Relaxed crystal structures

LiOH·2H2O (Fdd2), relaxed in r2SCAN+rVV10:
{"group": "Fdd2", "cell": {"a": 7.332, "b": 8.357, "c": 8.74}, "sites": [["Li", "8a", 0, 0, 0], ["O", "16b", 0.0399, 0.1961, 0.1182], ["O", "8a", 0, 0, 0.5236], ["H", "8a", 0, 0, 0.6338], ["H", "16b", 0.0295, 0.2956, 0.0569], ["H", "16b", 0.9294, 0.2091, 0.1884]]}
